Relaxed structures: P42/ncm AuBr(001) on F-43m GaAs(100)

2 cells of AuBr(001) on 2 of GaAs(100), with [1-10] along [001]; the film is strained by −4.5% and −4.5% in the plane and +4.9% along its normal. The learned potential PET-MAD placed the film on the substrate, for up to three pairs of terminations. DFT then relaxed up to 6 Å on each side of the interface, with the rest of the substrate held and the rest of the film rigid, and the same atoms of each slab alone.

The interface (16 As, 12 Au, 12 Br and 16 Ga atoms), relaxed in r2SCAN+rVV10:
56
Lattice="3.9949 3.9949 0 -3.9949 3.9949 0 0 0 53.76" pbc="T T F"
Ga -3.994 3.994 6.86
As -0.006 2.286 6.955
As -0.003 5.702 6.954
Ga 1.994 1.995 8.462
Ga 1.993 5.991 8.461
As -2 3.992 9.91
As 1.999 3.991 9.908
Ga 0 0 11.317
Ga 0 3.995 11.317
As 0 1.998 12.729
As 0 5.992 12.729
Ga -1.998 1.998 14.142
Ga 1.998 1.998 14.142
As -1.998 3.995 15.554
As 1.997 3.995 15.554
Ga 0 0 16.967
Ga 0 3.995 16.967
As 0 1.998 18.379
As 0 5.992 18.379
Ga -1.998 1.998 19.792
Ga 1.998 1.998 19.792
As -1.998 3.995 21.204
As 1.997 3.995 21.204
Ga 0 0.002 22.617
Ga 0 3.997 22.612
As -0.002 2.002 24.017
As -0.002 5.992 24.018
Ga -2 2.001 25.447
Ga 1.995 2.001 25.447
As -2.29 3.999 26.947
As 2.281 3.998 26.947
Ga -0.005 3.997 27.234
Br 0.01 1.946 29.682
Br -0.048 6.039 29.68
Au 0.975 2.99 31.746
Au -1.012 4.992 31.746
Au 2.971 4.989 31.77
Au 0.985 6.987 31.768
Br -2.001 3.997 33.825
Br 1.961 3.986 33.826
Br -0.018 1.994 36.29
Br -0.018 5.989 36.29
Au 0.981 1.005 38.359
Au -1.015 3.002 38.352
Au 2.98 3.002 38.352
Au 0.981 5 38.359
Br -2.016 3.998 40.42
Br 1.979 3.998 40.42
Br -0.019 2.005 42.848
Br -0.018 6 42.848
Au 0.985 3.001 44.909
Au -1.017 4.994 44.912
Au 2.978 4.994 44.912
Au 0.985 6.996 44.909
Br -2.014 3.999 46.984
Br 1.981 3.999 46.984

The strained slab of P42/ncm AuBr(001) alone (12 Au and 12 Br atoms), relaxed in r2SCAN+rVV10:
24
Lattice="3.9949 3.9949 0 -3.9949 3.9949 0 0 0 30.72" pbc="T T F"
Br -0.024 1.997 6.734
Br -0.024 5.992 6.734
Au 0.977 2.99 8.806
Au -1.017 4.99 8.809
Au 2.978 4.99 8.809
Au 0.977 6.985 8.806
Br -2.018 3.993 10.872
Br 1.977 3.993 10.872
Br -0.018 1.99 13.292
Br -0.018 5.985 13.292
Au 0.982 1.001 15.361
Au -1.014 2.998 15.354
Au 2.981 2.998 15.354
Au 0.982 4.996 15.361
Br -2.016 3.994 17.422
Br 1.979 3.994 17.422
Br -0.018 2.001 19.85
Br -0.018 5.996 19.85
Au 0.986 2.997 21.911
Au -1.017 4.989 21.914
Au 2.978 4.99 21.914
Au 0.986 6.992 21.911
Br -2.014 3.995 23.986
Br 1.981 3.995 23.986

The interface (16 As, 12 Au, 12 Br and 16 Ga atoms), relaxed in r2SCAN+rVV10:
56
Lattice="3.9949 3.9949 0 -3.9949 3.9949 0 0 0 56" pbc="T T F"
As 0.002 5.972 6.551
Ga -1.498 5.989 8.336
Ga 1.494 5.989 8.343
As -1.999 3.994 9.663
As 1.998 3.991 9.664
Ga 0 0.022 11.096
Ga -0.001 3.974 11.095
As 0 1.998 12.511
As 0 5.992 12.511
Ga -1.998 1.998 13.923
Ga 1.998 1.998 13.923
As -1.998 3.995 15.335
As 1.997 3.995 15.335
Ga 0 0 16.748
Ga 0 3.995 16.748
As 0 1.998 18.16
As 0 5.992 18.16
Ga -1.998 1.998 19.573
Ga 1.998 1.998 19.573
As -1.998 3.995 20.985
As 1.997 3.995 20.985
Ga 0 0 22.398
Ga 0 3.995 22.398
As 0 1.999 23.814
As 0.001 5.993 23.799
Ga -1.979 5.999 25.219
Ga 1.98 5.996 25.221
As -1.999 4.001 26.65
As 1.999 4 26.656
Ga 0.003 0.525 27.986
Ga -0.003 3.485 27.981
As -0.005 2.008 29.781
Br -1.986 4.041 32.205
Br 2.004 4.038 32.161
Au -0.994 1.044 34.233
Au 1.011 3.037 34.235
Au -2.985 3.046 34.278
Au -0.985 5.037 34.278
Br 0.007 2.043 36.305
Br 0.01 6.042 36.34
Br -1.986 4.049 38.788
Br 2.009 4.049 38.788
Au 1.013 1.062 40.851
Au -0.987 3.06 40.858
Au 3.008 3.06 40.858
Au 1.013 5.057 40.851
Br 0.011 2.058 42.919
Br 0.011 6.053 42.919
Br -1.986 4.061 45.347
Br 2.009 4.061 45.347
Au -0.983 1.061 47.407
Au -2.985 3.054 47.411
Au 1.01 3.054 47.411
Au -0.983 5.056 47.407
Br 0.013 2.059 49.482
Br 0.013 6.054 49.482
